Relaxed structures: Cmcm Sr2Ta2O7(010) on I-42d CuAlS2(101)

4 cells of Sr2Ta2O7(010) on 3 of CuAlS2(101), with [201] along [1-3-1]; the film is strained by +2.9% and +0.1% in the plane and −1.0% along its normal. The learned potential PET-MAD placed the film on the substrate, for up to three pairs of terminations. DFT then relaxed up to 6 Å on each side of the interface, with the rest of the substrate held and the rest of the film rigid, and the same atoms of each slab alone.

The interface (24 Al, 24 Cu, 112 O, 48 S, 32 Sr and 32 Ta atoms), relaxed in r2SCAN+rVV10:
272
Lattice="7.9158 5.8518 0 -7.9158 5.8518 0 0 0 57.6" pbc="T T F"
S -1.652 3.98 6.671
S 3.625 3.98 6.671
S 0.986 9.832 6.671
Cu -0.097 2.683 7.28
Cu -2.736 8.535 7.28
Cu 2.542 8.535 7.28
Cu -5.603 5.254 7.909
Cu -0.326 5.254 7.909
Cu 4.951 5.254 7.909
S 1.429 1.525 8.21
S -1.209 7.377 8.21
S 4.068 7.377 8.21
Al -2.554 3.387 8.613
Al 2.724 3.387 8.613
Al 0.085 9.239 8.613
S -3.888 5.112 9.327
S 1.389 5.112 9.327
S 6.666 5.112 9.327
Al -0.009 1.062 9.909
Al -2.648 6.914 9.909
Al 2.629 6.914 9.909
S -1.331 2.801 10.466
S -3.969 8.653 10.466
S 1.308 8.653 10.466
Cu -5.279 4.571 11.07
Cu -0.001 4.571 11.07
Cu 5.276 4.571 11.07
S -6.631 6.326 11.665
S -1.354 6.326 11.665
S 3.923 6.326 11.665
Cu -2.639 2.234 12.254
Cu 2.639 2.234 12.254
Cu 0 8.086 12.254
S -3.958 4.01 12.874
S 1.319 4.01 12.874
S -1.319 9.862 12.874
Al -2.639 5.755 13.431
Al 2.639 5.755 13.431
Al 0 11.607 13.431
S -1.285 1.663 14.02
S -3.923 7.515 14.02
S 1.354 7.515 14.02
Al 0 3.424 14.609
Al -2.639 9.276 14.609
Al 2.639 9.276 14.609
S -6.597 5.169 15.167
S -1.319 5.169 15.167
S 3.958 5.169 15.167
Cu -5.277 6.945 15.787
Cu 0 6.945 15.787
Cu 5.277 6.945 15.787
S 1.285 2.853 16.375
S -1.354 8.705 16.375
S 3.923 8.705 16.375
Cu -2.639 4.614 16.964
Cu 2.639 4.614 16.964
Cu 0 10.466 16.964
S -3.958 6.39 17.584
S 1.319 6.39 17.584
S 6.597 6.39 17.584
Al 0 2.283 18.142
Al -2.639 8.134 18.142
Al 2.639 8.134 18.142
S -1.285 4.043 18.731
S 3.993 4.043 18.731
S 1.354 9.895 18.731
Al -5.275 5.801 19.305
Al -0.002 5.821 19.328
Al 5.298 5.789 19.312
S 1.323 1.673 19.88
S 3.961 7.545 19.889
S -1.326 7.554 19.894
Cu 2.6 3.483 20.502
Cu -2.59 3.452 20.552
Cu 0.082 9.264 20.575
S 6.609 5.214 21.036
S -4.032 5.197 21.074
S 1.327 5.306 21.063
Cu -2.662 6.956 21.674
Cu 2.591 7.133 21.743
Cu 0.202 0.967 21.8
S -1.029 2.874 22.142
S -4.067 8.649 22.301
S 1.237 8.803 22.539
Al 5.168 4.587 22.648
Al -3.052 2.521 22.92
Al -5.313 4.744 22.929
Al 0.093 4.724 22.881
S -1.284 6.418 23.435
S 4.027 6.395 23.406
S -6.512 6.449 23.735
Al 2.688 2.434 24.274
S -3.716 4.052 24.285
Al -0.252 8.25 24.266
S 1.46 4.263 24.536
S -1.659 9.925 24.453
O -4.557 7.89 25.915
O -0.102 7.865 26.02
Sr -2.528 6.206 26.183
Sr 5.492 6.359 26.201
O -0.416 1.871 26.316
O 3.386 7.663 26.402
O -0.645 4.797 26.758
O 3.679 4.752 26.766
O -4.458 4.788 26.879
Sr 1.566 6.125 26.949
O -0.446 10.611 26.908
Sr -6.451 6.283 27.002
Ta -0.511 3.19 27.587
Ta 3.553 3.173 27.573
Ta -0.422 8.986 27.645
Ta 3.498 8.988 27.662
O -2.414 8.526 27.77
O 1.574 3.081 27.862
O -2.44 2.864 27.961
O 1.502 8.837 28.037
O -4.537 7.098 29.122
O -0.346 7.098 29.135
O -0.296 1.251 29.178
O 3.417 7.13 29.208
O -0.435 4.138 29.435
O 3.611 4.132 29.376
O -0.557 9.95 29.442
O -4.375 4.12 29.489
Sr 1.539 2.849 30.507
Ta -4.41 5.762 30.471
Ta -0.437 5.763 30.473
Ta 3.522 5.77 30.489
Ta 7.471 5.762 30.488
Sr -2.432 8.638 30.547
Sr -2.418 2.826 30.556
Sr 1.534 8.703 30.575
O -6.386 5.67 30.709
O 1.546 5.683 30.699
O -2.422 5.815 30.662
O 5.497 5.821 30.693
O -0.441 1.332 31.978
O -4.399 4.258 31.977
O -0.441 4.258 31.977
O 3.517 4.258 31.977
O -4.399 7.184 31.978
O -0.441 7.184 31.978
O 3.517 7.184 31.978
O -0.441 10.11 31.977
O -2.421 2.796 33.247
O 1.537 2.796 33.247
O -2.421 8.648 33.247
O 1.537 8.648 33.247
Sr -6.379 5.721 33.404
Sr -2.421 5.721 33.404
Sr 1.537 5.721 33.404
Sr 5.495 5.721 33.404
Ta -0.442 2.795 33.47
Ta 3.516 2.795 33.47
Ta -0.442 8.647 33.47
Ta 3.516 8.647 33.47
O -0.442 1.301 34.664
O -4.399 4.29 34.664
O -0.442 4.29 34.664
O 3.516 4.29 34.664
O -4.399 7.152 34.664
O -0.442 7.152 34.664
O 3.516 7.152 34.664
O -0.442 10.142 34.664
O -6.378 5.722 35.987
O -2.421 5.722 35.987
O 1.537 5.722 35.987
O 5.495 5.722 35.987
Ta -4.4 5.721 36.286
Ta -0.442 5.721 36.286
Ta 3.516 5.721 36.286
Ta 7.474 5.721 36.286
O -0.442 1.245 37.547
O -4.399 4.345 37.546
O -0.442 4.345 37.546
O 3.516 4.345 37.546
O -4.399 7.097 37.547
O -0.442 7.097 37.547
O 3.516 7.097 37.547
O -0.442 10.197 37.546
Sr -2.421 2.795 37.689
Sr 1.537 2.795 37.689
Sr -2.42 8.646 37.689
Sr 1.537 8.646 37.689
Sr -4.399 5.721 39.722
Sr -0.441 5.721 39.722
Sr 3.516 5.721 39.722
Sr 7.474 5.721 39.722
O 1.537 1.419 39.866
O -2.42 4.171 39.865
O 1.537 4.171 39.865
O 5.495 4.171 39.865
O -2.421 7.271 39.866
O 1.537 7.271 39.866
O 5.495 7.271 39.866
O 1.537 10.023 39.865
Ta -2.421 2.795 41.126
Ta 1.537 2.795 41.126
Ta -2.421 8.647 41.126
Ta 1.537 8.647 41.126
O -0.442 2.796 41.424
O 3.516 2.796 41.424
O -0.442 8.648 41.424
O 3.516 8.648 41.424
O 1.538 1.364 42.748
O -2.42 4.227 42.748
O 1.538 4.227 42.748
O 5.495 4.227 42.748
O -2.42 7.216 42.748
O 1.538 7.216 42.748
O 5.496 7.216 42.748
O 1.538 10.079 42.748
Ta -6.378 5.721 43.941
Ta -2.421 5.721 43.941
Ta 1.537 5.721 43.941
Ta 5.495 5.721 43.941
Sr -0.442 2.796 44.007
Sr 3.516 2.796 44.007
Sr -0.442 8.648 44.007
Sr 3.516 8.648 44.007
O -4.399 5.721 44.165
O -0.442 5.721 44.165
O 3.516 5.721 44.165
O 7.474 5.721 44.165
O 1.538 1.332 45.434
O -2.42 4.258 45.434
O 1.538 4.258 45.434
O 5.496 4.258 45.434
O -2.42 7.184 45.434
O 1.538 7.184 45.434
O 5.495 7.184 45.434
O 1.538 10.11 45.434
O -0.442 2.796 46.704
O 3.516 2.796 46.704
O -0.442 8.648 46.704
O 3.516 8.648 46.704
Ta -2.416 2.796 46.92
Ta 1.542 2.796 46.92
Sr -4.394 5.723 46.888
Sr -0.436 5.723 46.888
Sr 3.522 5.723 46.888
Sr 7.48 5.723 46.888
Ta -2.416 8.648 46.92
Ta 1.542 8.648 46.92
O 1.535 1.335 48.142
O -2.421 4.268 48.13
O 1.537 4.268 48.13
O 5.495 4.268 48.13
O -2.423 7.186 48.142
O 1.535 7.186 48.142
O 5.492 7.186 48.142
O 1.537 10.12 48.13
O -4.399 5.721 49.471
O -0.441 5.721 49.471
O 3.517 5.721 49.471
O 7.475 5.721 49.471
Ta -6.376 5.712 49.848
Ta -2.418 5.712 49.848
Ta 1.54 5.712 49.848
Ta 5.498 5.712 49.848
Sr -0.441 2.777 50.44
Sr 3.517 2.777 50.44
Sr -0.441 8.629 50.44
Sr 3.517 8.629 50.44
O 1.539 1.322 50.946
O -2.42 4.239 50.931
O 1.538 4.239 50.931
O 5.496 4.239 50.931
O -2.419 7.174 50.946
O 1.539 7.174 50.946
O 5.497 7.174 50.946
O 1.538 10.091 50.931

The strained slab of Cmcm Sr2Ta2O7(010) alone (112 O, 32 Sr and 32 Ta atoms), relaxed in r2SCAN+rVV10:
176
Lattice="7.9158 5.8518 0 -7.9158 5.8518 0 0 0 38.4" pbc="T T F"
O -4.407 3.89 6.912
O -0.443 3.89 6.912
O 3.507 3.891 6.912
O -0.443 9.743 6.912
O -0.449 0.971 7.131
O -4.401 6.823 7.132
O -0.449 6.823 7.133
O 3.513 6.823 7.131
Sr -6.383 5.273 7.476
Sr -2.425 5.268 7.467
Sr 1.532 5.273 7.48
Sr 5.49 5.269 7.462
Ta -0.446 2.501 8.113
Ta -4.404 8.354 8.114
Ta -0.447 8.354 8.114
Ta 3.511 8.353 8.113
O -2.425 2.67 8.487
O 1.532 2.659 8.488
O -2.425 8.524 8.488
O 1.533 8.512 8.488
O -4.408 4.284 9.728
O -0.442 4.284 9.728
O 3.505 4.283 9.729
O -0.441 10.135 9.729
O -0.449 1.369 9.918
O -4.402 7.221 9.918
O -0.449 7.221 9.918
O 3.514 7.221 9.918
Ta -4.405 5.652 11.035
Ta -0.447 5.652 11.035
Ta 3.511 5.652 11.035
Ta 7.469 5.652 11.035
Sr -2.425 2.72 11.071
Sr 1.533 2.718 11.071
Sr -2.425 8.572 11.072
Sr 1.533 8.57 11.071
O -6.383 5.663 11.241
O -2.425 5.657 11.24
O 1.532 5.663 11.242
O 5.49 5.657 11.24
O -0.447 1.292 12.522
O -4.405 4.218 12.522
O -0.447 4.218 12.522
O 3.511 4.218 12.522
O -4.405 7.144 12.522
O -0.447 7.144 12.522
O 3.511 7.144 12.522
O -0.447 10.07 12.522
O -2.426 2.756 13.791
O 1.532 2.756 13.791
O -2.426 8.607 13.791
O 1.532 8.607 13.791
Sr -6.384 5.681 13.948
Sr -2.426 5.681 13.948
Sr 1.532 5.681 13.948
Sr 5.489 5.681 13.948
Ta -0.447 2.755 14.014
Ta 3.511 2.755 14.014
Ta -0.447 8.607 14.014
Ta 3.511 8.607 14.014
O -0.447 1.26 15.208
O -4.405 4.25 15.208
O -0.447 4.25 15.208
O 3.511 4.25 15.208
O -4.405 7.112 15.208
O -0.447 7.112 15.208
O 3.511 7.112 15.208
O -0.447 10.101 15.208
O -6.384 5.681 16.532
O -2.426 5.681 16.532
O 1.532 5.681 16.532
O 5.49 5.681 16.532
Ta -4.405 5.681 16.83
Ta -0.447 5.681 16.83
Ta 3.511 5.681 16.83
Ta 7.468 5.681 16.83
O -0.447 1.205 18.091
O -4.405 4.305 18.09
O -0.447 4.305 18.09
O 3.511 4.305 18.09
O -4.405 7.056 18.091
O -0.447 7.056 18.091
O 3.511 7.056 18.091
O -0.447 10.156 18.09
Sr -2.426 2.755 18.233
Sr 1.532 2.755 18.233
Sr -2.426 8.606 18.233
Sr 1.532 8.606 18.233
Sr -4.405 5.68 20.266
Sr -0.447 5.68 20.266
Sr 3.511 5.68 20.266
Sr 7.469 5.68 20.266
O 1.532 1.379 20.41
O -2.426 4.131 20.409
O 1.532 4.131 20.409
O 5.49 4.131 20.409
O -2.426 7.231 20.41
O 1.532 7.231 20.41
O 5.49 7.231 20.41
O 1.532 9.982 20.409
Ta -2.426 2.755 21.67
Ta 1.532 2.755 21.67
Ta -2.426 8.607 21.67
Ta 1.532 8.607 21.67
O -0.447 2.756 21.968
O 3.511 2.756 21.968
O -0.447 8.607 21.968
O 3.511 8.607 21.968
O 1.532 1.324 23.292
O -2.426 4.187 23.292
O 1.532 4.187 23.292
O 5.49 4.187 23.292
O -2.426 7.176 23.292
O 1.532 7.176 23.292
O 5.49 7.176 23.292
O 1.532 10.039 23.292
Ta -6.384 5.681 24.485
Ta -2.426 5.681 24.485
Ta 1.532 5.681 24.485
Ta 5.49 5.681 24.485
Sr -0.447 2.756 24.552
Sr 3.511 2.756 24.552
Sr -0.447 8.607 24.552
Sr 3.511 8.607 24.552
O -4.405 5.681 24.709
O -0.447 5.681 24.709
O 3.511 5.681 24.709
O 7.469 5.681 24.709
O 1.532 1.292 25.978
O -2.426 4.218 25.978
O 1.532 4.218 25.978
O 5.49 4.218 25.978
O -2.426 7.144 25.978
O 1.532 7.144 25.978
O 5.49 7.144 25.978
O 1.532 10.07 25.978
O -0.447 2.756 27.248
O 3.511 2.756 27.248
O -0.447 8.607 27.248
O 3.511 8.607 27.248
Sr -4.399 5.683 27.433
Sr -0.441 5.683 27.433
Sr 3.517 5.683 27.433
Sr 7.475 5.683 27.433
Ta -2.421 2.756 27.464
Ta 1.537 2.756 27.464
Ta -2.421 8.608 27.464
Ta 1.537 8.608 27.464
O 1.529 1.294 28.686
O -2.426 4.228 28.674
O 1.532 4.228 28.674
O 5.489 4.228 28.674
O -2.429 7.146 28.686
O 1.529 7.146 28.686
O 5.487 7.146 28.686
O 1.532 10.08 28.674
O -4.404 5.68 30.015
O -0.446 5.68 30.015
O 3.512 5.68 30.015
O 7.469 5.68 30.015
Ta -6.381 5.672 30.392
Ta -2.423 5.672 30.392
Ta 1.534 5.672 30.392
Ta 5.492 5.672 30.392
Sr -0.446 2.737 30.984
Sr 3.512 2.737 30.984
Sr -0.446 8.588 30.984
Sr 3.512 8.588 30.984
O 1.534 1.282 31.49
O -2.425 4.199 31.475
O 1.533 4.199 31.475
O 5.491 4.199 31.475
O -2.424 7.134 31.49
O 1.534 7.134 31.49
O 5.492 7.134 31.49
O 1.533 10.05 31.475

The interface (24 Al, 24 Cu, 112 O, 48 S, 32 Sr and 32 Ta atoms), relaxed in r2SCAN+rVV10:
272
Lattice="7.9158 5.8518 0 -7.9158 5.8518 0 0 0 57.6" pbc="T T F"
S 1.328 1.626 6.582
S -1.311 7.478 6.582
S 3.966 7.478 6.582
S -3.97 5.178 7.514
S 1.307 5.178 7.514
S 6.584 5.178 7.514
Al -3.052 3.203 7.74
Al 2.225 3.203 7.74
Al -0.414 9.055 7.74
Al 0.011 0.973 8.22
Al -2.628 6.825 8.22
Al 2.65 6.825 8.22
S -1.227 2.791 8.923
S -3.866 8.643 8.923
S 1.412 8.643 8.923
Cu -5.121 4.574 9.382
Cu 0.156 4.574 9.382
Cu 5.434 4.574 9.382
S -6.626 6.269 10.036
S -1.349 6.269 10.036
S 3.929 6.269 10.036
Cu -2.68 2.208 10.586
Cu 2.597 2.208 10.586
Cu -0.042 8.059 10.586
S -3.945 4.004 11.263
S 1.332 4.004 11.263
S -1.307 9.855 11.263
Al -2.639 5.755 11.81
Al 2.639 5.755 11.81
Al 0 11.607 11.81
S -1.285 1.663 12.399
S -3.923 7.515 12.399
S 1.354 7.515 12.399
Al 0 3.424 12.988
Al -2.639 9.276 12.988
Al 2.639 9.276 12.988
S -6.597 5.169 13.546
S -1.319 5.169 13.546
S 3.958 5.169 13.546
Cu -5.277 6.945 14.165
Cu 0 6.945 14.165
Cu 5.277 6.945 14.165
S 1.285 2.853 14.754
S -1.354 8.705 14.754
S 3.923 8.705 14.754
Cu -2.639 4.614 15.343
Cu 2.639 4.614 15.343
Cu 0 10.466 15.343
S -3.958 6.39 15.963
S 1.319 6.39 15.963
S 6.597 6.39 15.963
Al 0 2.283 16.521
Al -2.639 8.134 16.521
Al 2.639 8.134 16.521
S -1.285 4.043 17.109
S 3.993 4.043 17.109
S 1.354 9.895 17.109
Al -5.277 5.803 17.698
Al 0 5.803 17.698
Al 5.277 5.803 17.698
S 1.319 1.696 18.256
S -1.319 7.548 18.256
S 3.958 7.548 18.256
Cu -2.639 3.472 18.876
Cu 2.639 3.472 18.876
Cu 0 9.324 18.876
S -3.967 5.247 19.454
S 1.293 5.218 19.465
S 6.586 5.253 19.457
Cu 2.625 6.986 20.05
Cu 0.04 1.146 20.118
Cu -2.667 7.036 20.072
S -1.324 2.924 20.643
S 1.362 8.808 20.639
S 3.918 2.956 20.695
Al 0.03 4.617 21.248
Al -5.236 4.68 21.234
Al 5.289 4.657 21.206
S -1.181 6.452 21.717
S 3.99 6.418 21.796
S -6.417 6.505 21.837
Al -2.612 2.324 22.405
Al 0.099 8.194 22.413
Al 2.756 2.405 22.581
S -1.245 9.954 22.896
Cu -0.285 0.257 23.019
S -3.922 4.119 23.003
S 1.22 4.06 23.125
Cu -2.874 6.106 23.068
Cu 2.263 6.068 23.13
S -1.528 1.661 24.172
S 1.146 7.629 24.26
S -3.824 7.72 24.256
Cu 2.503 9.362 24.53
Cu -0.455 3.615 24.572
Cu -2.198 9.119 24.782
Sr 4.639 5.915 26.209
O -5.403 4.349 26.34
O -1.244 4.305 26.26
O -1.377 10.137 26.306
O 2.644 4.413 26.41
Sr -3.411 5.822 26.562
Sr 0.698 5.893 26.796
O -1.395 7.274 26.794
O 2.772 7.366 26.83
O -5.423 7.347 26.864
O -1.376 1.489 26.99
Sr -7.343 5.787 27.16
Ta 2.605 3.104 27.712
Ta -1.39 8.844 27.707
Ta 2.635 8.921 27.747
Ta -1.339 3.129 27.761
O -3.326 3.446 28.022
O 0.62 9.012 27.993
O 0.626 3.311 28.067
O -3.322 9.054 28.067
O -5.43 4.88 29.247
O -1.238 10.744 29.245
O 2.58 4.835 29.312
O -1.308 4.87 29.268
O 2.603 1.981 29.526
O -1.346 7.833 29.51
O 2.632 7.846 29.511
O -1.367 2.028 29.553
Ta -5.317 6.239 30.583
Ta -1.346 6.223 30.59
Ta 2.613 6.217 30.587
Ta 6.567 6.239 30.581
Sr -3.339 9.162 30.647
Sr 0.622 9.155 30.641
Sr -3.326 3.315 30.672
Sr 0.642 3.304 30.658
O -3.332 6.197 30.774
O 4.593 6.204 30.793
O -7.291 6.274 30.823
O 0.633 6.254 30.803
O -1.349 1.866 32.081
O -5.307 4.792 32.081
O -1.349 4.792 32.081
O 2.609 4.792 32.081
O -5.307 7.718 32.081
O -1.349 7.717 32.081
O 2.609 7.718 32.081
O -1.349 10.644 32.081
O -3.328 3.329 33.351
O 0.63 3.329 33.351
O -3.328 9.181 33.351
O 0.63 9.181 33.351
Sr -7.286 6.255 33.508
Sr -3.328 6.255 33.508
Sr 0.63 6.255 33.508
Sr 4.587 6.255 33.508
Ta -1.349 3.329 33.574
Ta 2.609 3.329 33.574
Ta -1.349 9.181 33.574
Ta 2.609 9.181 33.574
O -1.349 1.834 34.767
O -5.307 4.823 34.767
O -1.349 4.823 34.767
O 2.609 4.823 34.767
O -5.307 7.686 34.767
O -1.349 7.686 34.767
O 2.609 7.686 34.767
O -1.349 10.675 34.767
O -7.286 6.255 36.091
O -3.328 6.255 36.091
O 0.63 6.255 36.091
O 4.588 6.255 36.091
Ta -5.307 6.254 36.39
Ta -1.349 6.254 36.39
Ta 2.609 6.254 36.39
Ta 6.566 6.254 36.39
O -5.307 4.878 37.65
O -1.349 4.878 37.65
O 2.609 4.878 37.65
O 6.567 4.878 37.65
O -1.349 1.778 37.65
O -5.307 7.63 37.65
O -1.349 7.63 37.65
O 2.609 7.63 37.65
Sr -3.328 3.328 37.793
Sr 0.63 3.328 37.793
Sr -3.328 9.18 37.793
Sr 0.63 9.18 37.793
Sr -5.307 6.254 39.826
Sr -1.349 6.254 39.826
Sr 2.609 6.254 39.826
Sr 6.567 6.254 39.826
O 0.63 1.952 39.969
O -3.328 4.704 39.969
O 0.63 4.704 39.969
O 4.588 4.704 39.969
O -3.328 7.804 39.969
O 0.63 7.804 39.969
O 4.588 7.804 39.969
O 0.63 10.556 39.969
Ta -3.328 3.329 41.23
Ta 0.63 3.329 41.23
Ta -3.328 9.181 41.23
Ta 0.63 9.181 41.23
O -1.349 3.329 41.528
O 2.609 3.329 41.528
O -1.349 9.181 41.528
O 2.609 9.181 41.528
O 0.63 1.898 42.852
O -3.328 4.76 42.851
O 0.63 4.76 42.851
O 4.588 4.76 42.851
O -3.328 7.75 42.852
O 0.63 7.75 42.852
O 4.588 7.749 42.852
O 0.63 10.612 42.851
Ta -7.286 6.255 44.045
Ta -3.328 6.255 44.045
Ta 0.63 6.255 44.045
Ta 4.588 6.255 44.045
Sr -1.349 3.329 44.111
Sr 2.608 3.329 44.111
Sr -1.349 9.181 44.111
Sr 2.609 9.181 44.111
O -5.307 6.255 44.269
O -1.349 6.255 44.269
O 2.609 6.255 44.269
O 6.567 6.255 44.269
O 0.63 1.866 45.538
O -3.328 4.792 45.538
O 0.63 4.792 45.538
O 4.588 4.792 45.538
O -3.328 7.718 45.538
O 0.63 7.717 45.538
O 4.588 7.718 45.538
O 0.63 10.644 45.538
O -1.349 3.329 46.807
O 2.609 3.329 46.807
O -1.349 9.181 46.807
O 2.609 9.181 46.807
Ta -3.323 3.33 47.023
Ta 0.634 3.33 47.023
Sr -5.301 6.256 46.992
Sr -1.343 6.256 46.992
Sr 2.615 6.256 46.992
Sr 6.573 6.256 46.992
Ta -3.323 9.182 47.023
Ta 0.634 9.182 47.023
O 0.627 1.868 48.245
O -3.328 4.801 48.234
O 0.63 4.801 48.234
O 4.587 4.801 48.234
O -3.331 7.72 48.245
O 0.627 7.72 48.245
O 4.585 7.72 48.245
O 0.63 10.653 48.234
O -5.306 6.254 49.575
O -1.349 6.254 49.575
O 2.609 6.254 49.575
O 6.567 6.254 49.575
Ta -7.283 6.245 49.952
Ta -3.326 6.245 49.952
Ta 0.632 6.245 49.952
Ta 4.59 6.245 49.952
Sr -1.348 3.31 50.544
Sr 2.61 3.31 50.544
Sr -1.348 9.162 50.544
Sr 2.61 9.162 50.544
O 0.632 1.856 51.05
O -3.327 4.772 51.035
O 0.631 4.772 51.035
O 4.589 4.772 51.035
O -3.326 7.707 51.05
O 0.632 7.707 51.05
O 4.59 7.707 51.05
O 0.631 10.624 51.035
